Relaxed structures: amorphous Si26Sb5Te69

A learned potential made each cell by melting and quenching, and DFT then relaxed it at 0 K.

A cell of the glass, with its volume free (Sb4Si26Te68), relaxed in r2SCAN+rVV10:
98
Lattice="15.3149 0 0 0 15.3149 0 0 0 15.3149" pbc="T T T"
Te 6.75 3.632 0.103
Te 13.913 14.778 0.272
Sb 11.955 12.703 0.586
Te 12.679 4.413 1.048
Sb 6.418 6.331 1.138
Te 2.064 13.609 1.077
Sb 10.749 0.82 1.569
Si 6.377 0.302 1.695
Te 13.842 11.048 1.934
Te 14.342 2.584 2.278
Te 6.145 13.228 2.41
Te 10.323 4.748 2.484
Te 2.212 10.999 2.516
Te 9.819 8.971 2.602
Te 8.238 1.706 2.661
Te 4.376 1.407 2.755
Te 10.475 13.639 2.825
Si 3.835 14.245 2.805
Te 5.551 9.634 3.619
Te 4.309 5.338 3.965
Te 11.143 6.944 3.981
Te 0.209 6.329 4.072
Te 14.601 13.686 4.232
Si 14.805 3.931 4.342
Si 7.951 9.121 4.324
Si 1.384 12.206 4.531
Si 5.193 7.492 4.947
Te 11.885 1.472 5.062
Te 7.58 6.738 5.06
Te 3.192 13.82 5.21
Si 2.171 5.247 5.275
Te 1.499 2.824 5.433
Te 12.343 10.034 5.373
Te 12.768 4.042 5.801
Te 8.98 3.736 6.066
Te 8.275 10.899 6.129
Te 1.15 10.404 6.34
Si 14.127 13.336 6.679
Si 10.194 1.708 6.947
Si 14.121 11.028 6.921
Te 8.483 15.187 6.963
Si 10.51 10.193 7.097
Te 4.166 8.115 7.168
Te 11.774 13.922 7.314
Si 2.466 6.25 7.406
Te 4.691 1.2 7.595
Te 0.066 6.97 7.878
Te 9.409 8.111 7.979
Te 0.576 14.071 8.344
Te 7.593 3.888 8.446
Si 7.028 1.252 8.548
Te 11.277 6.075 8.554
Si 11.338 11.768 8.635
Te 4.562 13.969 8.624
Te 15.287 1.381 8.931
Te 3.179 4.603 9.207
Te 11.225 2.096 9.256
Te 13.489 10.595 9.321
Si 9.944 4.218 9.668
Te 7.574 11.249 10.241
Si 0.453 7.3 10.362
Te 6.872 7.111 10.579
Te 9.974 12.531 10.631
Te 7.272 0.474 10.941
Si 2.432 6.226 11.004
Te 1.185 9.639 10.976
Si 4.873 14.862 10.977
Te 3.728 8.438 11.153
Si 14.87 0.866 11.397
Te 10.541 8.477 11.432
Te 3.404 1.524 11.456
Si 8.124 9.14 11.513
Te 13.741 6.504 11.577
Te 13.189 14.275 11.556
Te 1.61 13.142 11.998
Te 9.818 4.271 12.169
Si 7.698 5.637 12.463
Si 1.523 0.246 12.606
Te 4.488 12.952 12.594
Te 13.548 2.62 12.697
Te 5.756 4.139 12.843
Te 2.13 4.868 13.119
Te 13.325 10.877 13.217
Si 12.639 0.38 13.586
Si 11.224 9.543 13.604
Te 7.295 13.502 13.724
Si 7.674 9.31 13.797
Te 10.17 0.23 14.129
Sb 15.03 6.029 14.056
Te 6.06 0.538 14.535
Te 8.489 6.973 14.571
Te 4.49 7.332 14.632
Te 9.365 10.983 14.613
Te 5.498 9.898 14.875
Te 1.667 1.013 14.983
Te 0.876 8.393 15.112
Te 12.098 7.798 15.239
Si 13.969 9.523 15.278

A cell of the glass, with its volume free (Sb6Si26Te70), relaxed in r2SCAN+rVV10:
102
Lattice="15.4207 0 0 0 15.4207 0 0 0 15.4207" pbc="T T T"
Te 12.121 15.197 0.022
Si 12.729 12.781 0.197
Sb 1.2 12.588 0.259
Te 14.013 6.853 0.658
Te 0.837 9.741 0.805
Si 10.15 3.412 1.006
Te 6.234 2.679 1.138
Te 15.126 2.575 1.277
Te 10.142 5.863 1.659
Te 7.418 10.075 1.692
Te 4.789 14.107 1.725
Si 9.527 11.429 1.995
Te 8.746 13.819 2.186
Si 10.894 15.13 2.226
Te 13.789 12.391 2.496
Te 10.309 1.999 3.118
Te 14.234 4.656 3.071
Sb 12.874 9.427 3.347
Si 0.868 1.89 3.367
Te 3.109 3.058 3.376
Te 5.437 6.511 3.558
Te 1.045 14.797 3.726
Te 3.595 10.804 3.762
Si 3.557 14.564 3.83
Te 12.646 14.481 3.932
Te 10.295 10.323 4.14
Te 7.916 5.519 4.373
Te 1.452 7.23 4.554
Si 4.016 1.22 4.776
Te 12.784 6.909 4.966
Te 14.728 2.771 5.151
Si 4.109 12.781 5.276
Te 6.378 1.804 5.431
Si 3.06 9.016 5.462
Te 14.461 10.458 5.459
Si 4.795 7.482 5.784
Si 14.854 8.018 5.863
Te 6.552 12.915 5.967
Te 6.884 8.579 6.629
Te 9.367 2.947 6.842
Si 7.853 4.966 6.828
Te 2.934 0.797 7.048
Te 3.741 5.681 7.274
Te 2.579 12.734 7.275
Te 14.45 15.258 7.523
Si 5.402 1.029 7.635
Te 2.865 9.986 7.797
Te 11.659 12.18 7.866
Si 6.335 14.322 8.066
Si 5.922 4.86 8.208
Te 9.354 6.479 8.252
Te 15.295 7.578 8.302
Te 12.994 4.142 8.395
Si 10.507 4.227 8.683
Te 12.685 8.034 8.921
Te 8.659 14.783 8.93
Si 13.373 13.581 9.099
Te 8.69 10.409 9.184
Sb 6.151 9.147 9.296
Si 12.776 10.51 9.416
Te 5.858 2.699 9.516
Te 1.05 3.211 9.461
Si 0.024 0.915 9.588
Te 14.98 11.678 9.777
Te 5.346 13.085 10.057
Te 6.723 6.305 10.28
Te 1.748 14.664 10.357
Si 12.798 3.397 10.811
Te 10.256 3.259 10.996
Te 12.117 14.749 10.99
Si 13.727 1.238 11.125
Si 7.441 14.111 11.06
Te 4.153 6.119 11.623
Si 9.321 10.683 11.612
Te 11.864 10.811 11.758
Te 3.251 0.919 11.926
Te 0.131 7.885 12.09
Sb 1.099 3.368 12.326
Te 2.258 9.681 12.281
Te 14.055 4.966 12.361
Te 6.59 0.571 12.501
Te 8.76 12.858 12.771
Te 5.946 10.048 12.894
Te 11.433 7.289 13.139
Te 8.431 8.806 13.083
Te 15.02 1.158 13.259
Te 8.165 4.825 13.479
Te 2.942 12.591 13.481
Te 14.481 12.6 13.817
Te 9.045 0.832 13.881
Si 4.581 5.502 14.048
Sb 13.746 8.888 14.062
Te 4.43 2.966 14.5
Te 12.073 3.425 14.761
Te 3.363 15.149 14.764
Sb 3.214 8.977 14.886
Si 8.291 2.887 15.113
Te 6.639 6.435 15.123
Si 11.857 5.906 15.208
Te 2.474 6.271 15.182
Te 10.993 10.949 15.389
Te 5.841 11.52 15.386

A cell of the glass, with its volume free (Sb4Si26Te68), relaxed in r2SCAN+rVV10:
98
Lattice="15.2008 0 0 0 15.2008 0 0 0 15.2008" pbc="T T T"
Te 4.104 0.345 0.167
Te 1.055 2.921 0.343
Te 8.923 15.117 0.299
Si 14.087 13.064 0.677
Te 12.046 3.317 0.948
Te 1.659 6.9 1.18
Te 4.697 11.817 1.194
Sb 8.148 11.567 1.385
Si 3.986 7.914 1.487
Te 7.8 8.764 1.524
Te 13.5 0.138 1.635
Si 12.311 5.64 1.774
Te 5.452 5.854 1.899
Te 10.973 11.62 1.853
Te 6.084 14.788 2.011
Te 15.111 11.63 2.481
Te 1.855 3.182 3.043
Te 10.154 6.206 3.131
Te 10.009 3.288 3.252
Te 2.029 0.49 3.565
Te 4.045 9.229 3.635
Te 13.923 5.855 3.725
Si 6.638 9.3 3.682
Si 14.753 0.027 3.83
Te 9.82 0.31 3.833
Te 5.4 1.958 3.825
Te 7.516 11.643 4.15
Si 14.442 13.006 4.492
Te 13.471 9.615 4.912
Si 11.853 6.146 5.153
Te 7.293 7.394 5.231
Te 13.609 1.57 5.488
Te 4.147 3.931 5.507
Te 12.152 12.753 5.566
Si 11.634 0.005 5.657
Te 8.478 3.757 5.743
Te 6.215 0.311 5.887
Si 8.583 1.256 5.878
Te 11.394 8.411 6.245
Te 0.969 12.403 6.237
Te 0.886 4.488 6.46
Te 1.397 8.23 6.734
Si 15.078 10.199 6.794
Te 11.463 4.472 6.986
Te 5.201 7.468 7.087
Te 2.457 0.598 7.389
Te 13.922 5.902 7.49
Te 8.009 10.383 7.45
Te 10.133 0.354 7.68
Si 3.858 2.717 7.682
Te 6.159 2.398 8.719
Si 6.932 8.431 8.653
Te 2.518 4.555 8.775
Te 5.595 13.311 8.758
Te 8.802 6.791 9.041
Te 2.815 8.891 9.009
Te 13.85 10.096 9.114
Si 7.189 11.481 9.569
Te 13.965 2.885 9.722
Te 1.924 12.652 9.726
Si 1.772 0.005 9.771
Te 13.174 14.06 9.901
Sb 0.378 7.931 10.403
Si 14.759 12.173 10.398
Si 14.832 0.673 10.574
Te 9.596 3.439 10.647
Te 5.505 4.277 10.705
Te 6.01 9.552 10.742
Te 9.326 12.154 10.723
Si 7.868 5.204 10.757
Te 12.675 6.556 11.079
Si 5.163 14.336 11.054
Te 3.439 0.971 11.401
Te 7.271 0.228 11.889
Te 1.659 5.146 12.315
Sb 14.2 3.873 12.353
Te 4.267 12.421 12.45
Si 14.719 11.319 12.591
Te 1.04 9.327 12.742
Si 7.792 6.162 12.917
Te 14.921 1.119 13.024
Te 5.277 6.628 13.138
Te 12.332 10.757 13.136
Si 11.449 6.363 13.231
Te 8.434 11.609 13.242
Te 9.467 8.005 13.269
Sb 10.753 3.749 13.36
Si 7.481 13.882 13.845
Te 11.21 14.675 13.9
Te 0.714 12.931 14.121
Si 5.282 13.413 14.51
Te 5.982 2.711 14.726
Te 4.482 9.496 14.746
Te 8.399 4.557 14.808
Si 2.274 4.989 14.791
Si 4.66 4.885 14.923
Si 11.998 12.499 14.957
Te 13.027 7.131 15.093

A cell of the glass, with its volume free (Sb6Si26Te70), relaxed in r2SCAN+rVV10:
102
Lattice="15.4891 0 0 0 15.4891 0 0 0 15.4891" pbc="T T T"
Si 2.525 3.02 0.185
Te 10.984 2.651 0.33
Te 3.912 11.725 0.638
Te 0.774 6.671 0.738
Te 0.677 9.512 0.831
Te 13.618 14.984 0.803
Te 0.128 3.507 0.852
Te 8.829 10.158 0.901
Te 8.429 14.408 0.947
Sb 5.208 1.201 0.953
Te 0.318 13.244 0.973
Te 12.233 8.472 1.547
Te 8.115 5.441 1.595
Si 4.934 9.648 1.617
Te 4.077 3.66 2.048
Si 14.393 9.171 2.58
Si 7.005 10.084 2.631
Si 10.694 2.764 2.845
Si 7.015 14.15 3.011
Te 4.626 14.889 3.009
Te 11.817 12.206 3.204
Te 3.289 8.968 3.398
Si 8.775 3.934 3.533
Te 12.774 3.954 3.591
Te 10.572 0.348 3.672
Te 0.573 12.757 3.663
Te 0.817 1.235 3.765
Si 14.083 11.183 3.785
Te 6.875 2.333 4.082
Te 0.006 7.444 4.09
Te 7.279 8.007 4.1
Te 10.937 8.173 4.052
Te 6.99 11.978 4.301
Si 8.136 0.175 4.399
Sb 1.715 3.791 4.538
Si 11.386 10.505 5.019
Si 4.988 8.266 5.146
Te 9.192 5.046 5.749
Sb 2.259 0.045 5.882
Te 13.523 14.751 5.892
Te 4.528 5.963 6.145
Te 13.655 10.543 6.199
Sb 12.201 4.569 6.28
Te 14.006 7.073 6.435
Te 3.066 2.623 6.699
Te 7.878 14.601 6.703
Te 15.276 4.541 6.774
Te 9.29 8.189 6.833
Te 9.658 10.989 6.851
Te 4.847 10.01 6.953
Te 10.671 1.939 7.164
Si 0.087 15.171 7.344
Si 12.533 0.371 7.899
Te 6.565 1.154 8.032
Te 1.783 8.027 8.407
Si 4.039 6.83 8.504
Te 11.294 8.952 8.711
Te 0.348 13.065 8.704
Te 4.12 13.358 8.833
Te 14.617 1.473 8.89
Te 5.876 8.466 9.046
Te 12.48 6.447 9.496
Te 11.373 14.281 9.457
Te 8.561 4.595 9.596
Sb 9.518 1.948 9.795
Si 5.812 14.962 9.811
Te 4.319 4.944 10.179
Te 0.532 4.547 10.441
Te 14.092 10.283 10.393
Si 2.099 13.908 10.364
Te 2.2 0.991 10.461
Si 0.826 7.08 10.516
Sb 7.081 11.228 10.593
Te 7.916 13.972 10.751
Si 14.122 7.803 10.878
Te 11.843 2.588 11.309
Si 12.059 0.088 11.549
Te 4.711 0.807 11.63
Te 5.985 6.509 11.783
Si 7.971 4.911 12.006
Te 11.949 10.842 12.031
Te 4.637 11.565 12.035
Te 14.383 14.801 12.14
Te 2.068 7.991 12.494
Te 8.433 9.619 12.48
Te 1.699 12.791 12.533
Si 0.86 4.462 12.938
Te 13.523 7.347 13.292
Te 10.699 14.581 13.438
Te 7.556 2.876 13.494
Te 9.642 6.074 13.52
Te 3.282 4.333 13.661
Te 14.954 2.532 13.837
Si 0.376 6.598 13.761
Si 13.03 13.865 14.089
Si 5.661 11.811 14.317
Te 13.266 11.367 14.382
Te 6.552 14.209 14.411
Si 7.067 9.937 14.584
Te 2.791 0.606 15.099
Si 9.087 4.172 15.112
Te 5.448 8.055 15.196

A cell of the glass, with its volume free (Sb4Si26Te68), relaxed in r2SCAN+rVV10:
98
Lattice="15.223 0 0 0 15.223 0 0 0 15.223" pbc="T T T"
Si 2.537 14.894 0.315
Te 0.204 14.027 0.629
Te 9.88 11.201 0.7
Te 7.175 5.416 0.821
Si 0.733 9.592 0.858
Te 6.584 14.443 0.875
Si 15.165 7.294 0.989
Te 0.316 2.918 1.258
Te 6.508 8.908 1.661
Si 11.606 1.9 2.013
Te 3.859 3.644 2.184
Si 0.015 0.638 2.339
Te 5.014 11.252 2.256
Te 4 14.732 2.414
Te 3.515 7.42 2.818
Te 9.314 1.219 2.858
Te 10.269 8.247 2.949
Te 11.74 4.261 2.954
Te 1.036 10.816 3.06
Te 8.965 12.249 3.076
Si 7.481 4.621 3.231
Te 14.6 6.555 3.335
Te 12.989 0.324 3.404
Si 3.326 9.844 3.501
Te 5.95 2.63 3.633
Si 9.489 3.544 3.805
Te 1.602 0.122 4.191
Si 10.26 10.421 4.223
Si 1.659 6.69 4.357
Te 12.679 10.963 4.641
Te 6.803 6.47 4.839
Te 2.625 4.493 5.158
Te 11.003 6.931 5.277
Te 0.404 2.834 5.526
Si 3.285 9.878 5.87
Te 6.35 12.751 5.872
Si 8.832 5.942 6.24
Te 9.251 3.447 6.337
Te 1.218 8.37 6.302
Te 9.052 9.877 6.427
Te 10.268 13.828 6.419
Te 2.416 12.176 6.482
Te 14.095 4.931 6.679
Si 12.102 12.103 6.82
Si 8.454 12.244 7.197
Te 3.715 0.545 7.261
Te 5.186 9.088 7.322
Te 14.252 13.305 7.414
Si 4.442 13.351 7.447
Te 13.359 0.65 7.72
Te 5.421 3.952 7.884
Te 11.52 10.153 8.404
Te 7.703 0.539 8.539
Te 2.257 6.375 8.512
Te 8.738 7.002 8.561
Si 5.436 1.61 8.794
Si 14.108 4.449 9.145
Si 3.558 8.43 9.149
Te 11.743 3.533 9.508
Te 8.57 11.965 9.717
Te 4.626 12.816 9.887
Si 6.922 13.862 10.024
Si 14.21 0.984 10.118
Te 0.645 2.912 10.132
Te 14.43 6.78 10.11
Sb 4.033 4.516 10.223
Te 13.675 10.683 10.219
Te 8.423 4.969 10.385
Te 2.315 10.187 10.373
Te 10.805 15.165 10.948
Te 11.781 6.911 11.063
Si 12.408 1.85 11.282
Te 4.888 1.879 11.278
Te 4.756 8.451 11.31
Te 15.087 14.336 11.508
Te 6.157 5.826 11.734
Si 12.543 9.152 11.87
Sb 12.479 13.361 12.312
Te 7.033 14.996 12.308
Te 10.485 10.44 12.603
Sb 1.282 7.9 12.907
Te 6.585 11.194 13.191
Te 13.275 2.719 13.503
Te 8.955 8.231 13.561
Si 14.009 8.729 13.628
Te 3.328 13.531 13.567
Te 9.246 2.254 13.971
Si 5.795 13.469 13.994
Sb 1.911 1.88 14.343
Te 2.716 9.692 14.576
Te 4.46 3.048 14.714
Te 9.514 4.914 14.669
Te 1.455 5.831 14.847
Si 11.518 1.539 14.884
Te 11.662 14.256 14.902
Si 7.832 9.976 15.049
Te 14.071 10.872 14.952
Te 12.897 7.042 15.114

A cell of the glass, with its volume free (Sb6Si26Te70), relaxed in r2SCAN+rVV10:
102
Lattice="15.4524 0 0 0 15.4524 0 0 0 15.4524" pbc="T T T"
Te 10.158 0.794 0.043
Te 1.488 1.158 0.282
Si 14.158 4.898 0.534
Te 3.677 13.116 0.487
Si 7.022 10.993 0.775
Te 12.877 14.001 1.009
Te 12.249 6.467 1.088
Te 9.256 12.246 1.11
Te 15.01 10.127 1.245
Te 0.809 6.149 1.275
Te 13.841 2.751 1.863
Si 14.03 12.2 2.395
Te 4.472 6.425 2.674
Te 5.737 10.509 2.834
Te 6.736 2.737 2.938
Te 1.815 9.962 2.954
Te 3.312 3.927 3.105
Te 10.182 4.227 3.236
Te 13.219 7.613 3.435
Sb 4.137 12.977 3.351
Te 3.132 0.599 3.657
Te 12.09 11.576 3.827
Te 0.265 13.46 3.83
Te 6.623 14.16 3.823
Te 10.002 0.039 3.943
Si 5.501 0.941 4.232
Si 8.868 2.305 4.187
Te 8.934 7.994 4.387
Te 3.357 7.622 4.85
Si 0.597 11.126 4.813
Si 10.026 5.852 5.182
Te 13.795 10.217 5.56
Te 12.5 6.145 5.7
Te 8.454 11.758 5.743
Te 12.601 1.8 5.925
Sb 3.261 3.698 5.938
Te 0.4 4.659 5.98
Si 10.855 0.018 6.344
Sb 5.744 11.12 6.284
Si 8.272 2.583 6.462
Si 8.774 9.396 6.512
Te 5.785 1.927 6.649
Te 4.694 6.026 6.657
Te 1.962 10.627 6.887
Te 3.399 14.312 6.915
Te 8.893 4.89 7.258
Te 11.335 13.269 7.291
Te 14.455 13.454 7.643
Te 6.68 8.922 7.842
Te 9.132 0.797 8.001
Te 10.84 9.613 7.958
Si 1.605 12.886 8.002
Te 0.454 1.442 8.064
Si 15.27 5.399 8.242
Si 13.464 2.159 8.261
Te 5.448 13.025 8.365
Te 15.291 7.859 8.893
Te 13.063 4.527 9.093
Te 3.695 3.81 9.52
Te 10.611 7.429 9.611
Te 13.71 11.616 9.634
Si 14.907 15.207 9.838
Te 12.565 0.671 10.108
Sb 3.159 1.024 10.07
Te 8.379 12.351 10.18
Te 1.168 4.534 10.308
Te 3.622 8.054 10.46
Te 2.243 12.612 10.464
Si 1.316 7.121 10.798
Si 15.25 13.123 10.934
Te 6.845 6.075 11.188
Te 6.499 14.235 11.453
Te 0.868 1.179 11.724
Te 10.18 3.729 11.733
Si 10.343 8.831 11.677
Te 8.37 1.61 11.767
Te 8.291 10.262 12.06
Te 12.722 9.637 12.163
Si 4.854 7.008 12.45
Te 4.59 1.117 12.558
Te 5.023 11.051 12.679
Te 10.986 13.499 12.684
Si 8.624 5.331 12.838
Te 0.096 7.519 12.941
Te 15.194 12.816 13.448
Te 10.377 7.048 13.488
Te 14.222 4.079 13.611
Te 3.568 5.176 13.622
Sb 2.423 15.016 13.624
Si 5.134 8.833 13.942
Si 7.087 14.049 13.948
Si 8.184 1.867 14.311
Si 12.772 12.731 14.26
Si 1.911 6.829 14.588
Si 9.364 13.946 14.628
Si 5.75 12.291 14.749
Sb 14.283 1.498 14.832
Te 12.206 10.305 14.816
Te 7.797 4.276 14.999
Te 7.298 8.653 15.23
Te 3.001 9.003 15.244
Te 6.282 0.523 15.364
